Relaxed surfaces of Rh3Ge7 (Im-3m)

Miller indices refer to the conventional cell with roughly a = 8.5 Å. A slab's termination, or an adsorbate's site, needn't be the most stable one. Unless it was free, the lattice is the bulk crystal's, which may come from another functional.

A (111) slab (56 Ge and 24 Rh atoms), relaxed in RPBE:
80
Lattice="12.4834 0 0 6.2417 10.8109 0 0 0 24.5309" pbc="T T F"
Ge 0 0 7.375
Ge 12.483 4.914 8.065
Ge 10.498 8.354 8.065
Ge 14.469 8.354 8.065
Rh 2.247 1.298 8.217
Rh 10.236 1.298 8.217
Rh 6.242 8.216 8.217
Ge 4.686 0.761 8.512
Ge 7.798 0.761 8.512
Ge 3.002 3.678 8.512
Ge 9.482 3.678 8.512
Ge 4.558 6.373 8.512
Ge 7.926 6.373 8.512
Ge 12.483 2.368 8.836
Ge 8.293 9.627 8.836
Ge 16.674 9.627 8.836
Rh 10.413 6.012 8.991
Rh 14.554 6.012 8.991
Rh 12.483 9.598 8.991
Ge 6.242 3.604 9.364
Ge 12.483 7.207 9.776
Rh 6.242 1.1 10.588
Rh 4.073 4.855 10.588
Rh 8.41 4.855 10.588
Ge 2.105 1.215 10.672
Ge 10.379 1.215 10.672
Ge 6.242 8.381 10.672
Ge 10.935 4.484 10.972
Ge 14.031 4.484 10.972
Ge 9.351 7.228 10.972
Ge 15.616 7.228 10.972
Ge 10.899 9.909 10.972
Ge 14.068 9.909 10.972
Ge 4.249 2.453 11.355
Ge 8.234 2.453 11.355
Ge 6.242 5.904 11.355
Rh 12.483 2.453 11.481
Rh 8.366 9.584 11.481
Rh 16.601 9.584 11.481
Ge 0 0 12.245
Ge 12.483 7.207 12.286
Rh 12.483 4.754 13.05
Rh 10.359 8.434 13.05
Rh 14.608 8.434 13.05
Ge 6.242 1.303 13.176
Ge 4.249 4.754 13.176
Ge 8.234 4.754 13.176
Ge 10.935 2.723 13.559
Ge 14.031 2.723 13.559
Ge 7.826 8.109 13.559
Ge 17.141 8.109 13.559
Ge 9.374 10.79 13.559
Ge 15.593 10.79 13.559
Rh 4.073 2.352 13.943
Rh 8.41 2.352 13.943
Ge 10.379 5.992 13.859
Ge 14.588 5.992 13.859
Rh 6.242 6.107 13.943
Ge 12.483 9.638 13.859
Ge 0 0 14.755
Ge 6.242 3.604 15.167
Rh 2.071 1.196 15.54
Rh 10.413 1.196 15.54
Rh 6.242 8.42 15.54
Ge 12.483 4.839 15.695
Ge 10.432 8.391 15.695
Ge 14.534 8.391 15.695
Ge 4.558 0.835 16.019
Ge 7.926 0.835 16.019
Ge 3.002 3.53 16.019
Ge 9.482 3.53 16.019
Ge 4.686 6.447 16.019
Ge 7.798 6.447 16.019
Rh 10.236 5.91 16.314
Rh 14.731 5.91 16.314
Rh 12.483 9.802 16.314
Ge 12.483 2.293 16.466
Ge 8.227 9.665 16.466
Ge 16.739 9.665 16.466
Ge 12.483 7.207 17.156

A (111) slab with H added as an adsorbate (56 Ge, 1 H and 24 Rh atoms), relaxed in RPBE with the first 41 atoms held:
81
Lattice="12.4834 0 0 6.2417 10.8109 0 0 0 24.5309" pbc="T T F"
Ge 0 0 6.125
Ge 12.483 4.914 6.815
Ge 10.498 8.354 6.815
Ge 14.469 8.354 6.815
Rh 2.247 1.298 6.967
Rh 10.236 1.298 6.967
Rh 6.242 8.216 6.967
Ge 4.686 0.761 7.262
Ge 7.798 0.761 7.262
Ge 3.002 3.678 7.262
Ge 9.482 3.678 7.262
Ge 4.558 6.373 7.262
Ge 7.926 6.373 7.262
Ge 12.483 2.368 7.586
Ge 8.293 9.627 7.586
Ge 16.674 9.627 7.586
Rh 10.413 6.012 7.741
Rh 14.554 6.012 7.741
Rh 12.483 9.598 7.741
Ge 6.242 3.604 8.114
Ge 12.483 7.207 8.526
Rh 6.242 1.1 9.338
Rh 4.073 4.855 9.338
Rh 8.41 4.855 9.338
Ge 2.105 1.215 9.422
Ge 10.379 1.215 9.422
Ge 6.242 8.381 9.422
Ge 10.935 4.484 9.722
Ge 14.031 4.484 9.722
Ge 9.351 7.228 9.722
Ge 15.616 7.228 9.722
Ge 10.899 9.909 9.722
Ge 14.068 9.909 9.722
Ge 4.249 2.453 10.105
Ge 8.234 2.453 10.105
Ge 6.242 5.904 10.105
Rh 12.483 2.453 10.231
Rh 8.366 9.584 10.231
Rh 16.601 9.584 10.231
Ge 0 0 10.995
Ge 12.483 7.207 11.036
Rh 12.484 4.757 11.794
Rh 10.362 8.433 11.794
Rh 14.62 8.441 11.823
Ge 6.238 1.3 11.922
Ge 8.227 4.75 11.928
Ge 4.245 4.753 11.922
Ge 10.939 2.721 12.308
Ge 14.027 2.724 12.311
Ge 7.826 8.113 12.308
Ge 17.143 8.09 12.286
Ge 9.373 10.786 12.311
Ge 15.578 10.801 12.286
Ge 10.374 5.99 12.609
Ge 14.584 5.992 12.617
Ge 12.481 9.635 12.617
Rh 8.406 2.346 12.682
Rh 4.072 2.351 12.701
Rh 6.235 6.107 12.682
Ge 18.717 10.807 13.518
Ge 6.246 3.606 13.899
Rh 2.065 1.192 14.29
Rh 10.392 1.167 14.283
Rh 6.206 8.416 14.283
Ge 12.47 4.83 14.448
Ge 10.419 8.385 14.448
Ge 14.576 8.415 14.463
Ge 4.543 0.813 14.776
Ge 7.936 0.81 14.782
Ge 2.976 3.528 14.776
Ge 9.472 3.508 14.778
Ge 7.775 6.449 14.778
Ge 4.669 6.468 14.782
Rh 10.214 5.897 15.064
Rh 14.719 5.907 15.068
Rh 12.475 9.794 15.068
Ge 12.457 2.269 15.222
Ge 8.194 9.653 15.222
Ge 16.71 9.648 15.323
Ge 12.494 7.213 15.89
H 16.691 9.636 16.896

A (111) slab with H added as an adsorbate (56 Ge, 1 H and 24 Rh atoms), relaxed in RPBE with the first 41 atoms held:
81
Lattice="12.4834 0 0 6.2417 10.8109 0 0 0 24.5309" pbc="T T F"
Ge 0 0 6.125
Ge 12.483 4.914 6.815
Ge 10.498 8.354 6.815
Ge 14.469 8.354 6.815
Rh 2.247 1.298 6.967
Rh 10.236 1.298 6.967
Rh 6.242 8.216 6.967
Ge 4.686 0.761 7.262
Ge 7.798 0.761 7.262
Ge 3.002 3.678 7.262
Ge 9.482 3.678 7.262
Ge 4.558 6.373 7.262
Ge 7.926 6.373 7.262
Ge 12.483 2.368 7.586
Ge 8.293 9.627 7.586
Ge 16.674 9.627 7.586
Rh 10.413 6.012 7.741
Rh 14.554 6.012 7.741
Rh 12.483 9.598 7.741
Ge 6.242 3.604 8.114
Ge 12.483 7.207 8.526
Rh 6.242 1.1 9.338
Rh 4.073 4.855 9.338
Rh 8.41 4.855 9.338
Ge 2.105 1.215 9.422
Ge 10.379 1.215 9.422
Ge 6.242 8.381 9.422
Ge 10.935 4.484 9.722
Ge 14.031 4.484 9.722
Ge 9.351 7.228 9.722
Ge 15.616 7.228 9.722
Ge 10.899 9.909 9.722
Ge 14.068 9.909 9.722
Ge 4.249 2.453 10.105
Ge 8.234 2.453 10.105
Ge 6.242 5.904 10.105
Rh 12.483 2.453 10.231
Rh 8.366 9.584 10.231
Rh 16.601 9.584 10.231
Ge 0 0 10.995
Ge 12.483 7.207 11.036
Rh 12.479 4.752 11.811
Rh 10.364 8.436 11.798
Rh 14.608 8.429 11.8
Ge 6.248 1.301 11.921
Ge 8.24 4.749 11.919
Ge 4.257 4.751 11.923
Ge 10.922 2.731 12.316
Ge 14.031 2.716 12.297
Ge 7.835 8.111 12.304
Ge 17.139 8.11 12.304
Ge 9.377 10.786 12.306
Ge 15.585 10.795 12.301
Ge 10.382 5.992 12.616
Ge 14.593 5.986 12.599
Ge 12.485 9.639 12.622
Rh 4.07 2.348 12.684
Rh 8.397 2.358 12.726
Rh 6.248 6.118 12.679
Ge 6.249 10.808 13.497
Ge 6.253 3.598 13.872
Rh 2.076 1.195 14.286
Rh 10.416 1.191 14.261
Rh 6.251 8.416 14.287
Ge 14.525 8.392 14.443
Ge 12.475 4.862 14.451
Ge 10.433 8.39 14.467
Ge 4.683 6.456 14.75
Ge 4.562 0.837 14.764
Ge 7.954 0.858 14.826
Ge 2.988 3.53 14.761
Ge 7.811 6.437 14.751
Ge 9.312 3.475 14.987
Ge 12.467 2.309 15.147
Rh 10.239 5.909 15.06
Rh 14.739 5.911 15.052
Rh 12.485 9.816 15.081
Ge 8.229 9.67 15.209
Ge 16.739 9.677 15.176
Ge 12.473 7.217 15.917
H 8.273 3.054 16.157

A (111) slab with CO added as an adsorbate (1 C, 56 Ge, 1 O and 24 Rh atoms), relaxed in RPBE with the first 41 atoms held:
82
Lattice="12.4834 0 0 6.2417 10.8109 0 0 0 24.5309" pbc="T T F"
Ge 0 0 6.125
Ge 12.483 4.914 6.815
Ge 10.498 8.354 6.815
Ge 14.469 8.354 6.815
Rh 2.247 1.298 6.967
Rh 10.236 1.298 6.967
Rh 6.242 8.216 6.967
Ge 4.686 0.761 7.262
Ge 7.798 0.761 7.262
Ge 3.002 3.678 7.262
Ge 9.482 3.678 7.262
Ge 4.558 6.373 7.262
Ge 7.926 6.373 7.262
Ge 12.483 2.368 7.586
Ge 8.293 9.627 7.586
Ge 16.674 9.627 7.586
Rh 10.413 6.012 7.741
Rh 14.554 6.012 7.741
Rh 12.483 9.598 7.741
Ge 6.242 3.604 8.114
Ge 12.483 7.207 8.526
Rh 6.242 1.1 9.338
Rh 4.073 4.855 9.338
Rh 8.41 4.855 9.338
Ge 2.105 1.215 9.422
Ge 10.379 1.215 9.422
Ge 6.242 8.381 9.422
Ge 10.935 4.484 9.722
Ge 14.031 4.484 9.722
Ge 9.351 7.228 9.722
Ge 15.616 7.228 9.722
Ge 10.899 9.909 9.722
Ge 14.068 9.909 9.722
Ge 4.249 2.453 10.105
Ge 8.234 2.453 10.105
Ge 6.242 5.904 10.105
Rh 12.483 2.453 10.231
Rh 8.366 9.584 10.231
Rh 16.601 9.584 10.231
Ge 0 0 10.995
Ge 12.483 7.207 11.036
Rh 12.486 4.763 11.802
Rh 10.355 8.436 11.785
Rh 14.601 8.427 11.802
Ge 6.239 1.308 11.927
Ge 4.234 4.763 11.921
Ge 8.229 4.754 11.927
Ge 10.938 2.728 12.313
Ge 14.022 2.733 12.314
Ge 7.822 8.112 12.306
Ge 17.127 8.112 12.314
Ge 9.37 10.791 12.306
Ge 15.59 10.786 12.313
Ge 10.381 5.991 12.602
Ge 12.486 9.637 12.602
Rh 4.067 2.346 12.678
Rh 8.407 2.354 12.698
Ge 14.587 5.993 12.708
Rh 6.243 6.116 12.678
Ge 12.482 0 13.505
Ge 6.228 3.612 13.923
Rh 2.07 1.194 14.295
Rh 10.414 1.195 14.29
Rh 6.241 8.421 14.295
Ge 10.404 8.408 14.399
Ge 12.506 4.861 14.472
Ge 14.527 8.36 14.472
Ge 4.559 0.828 14.773
Ge 7.93 0.822 14.76
Ge 3.032 3.497 14.761
Ge 9.496 3.533 14.76
Ge 4.728 6.437 14.761
Ge 7.804 6.449 14.772
Rh 10.248 5.921 15.058
Rh 12.481 9.787 15.058
Ge 12.48 2.297 15.218
Ge 8.222 9.667 15.226
Ge 16.733 9.666 15.218
Rh 14.803 5.867 15.282
Ge 12.354 7.282 15.978
C 14.906 5.807 17.209
O 14.978 5.764 18.364
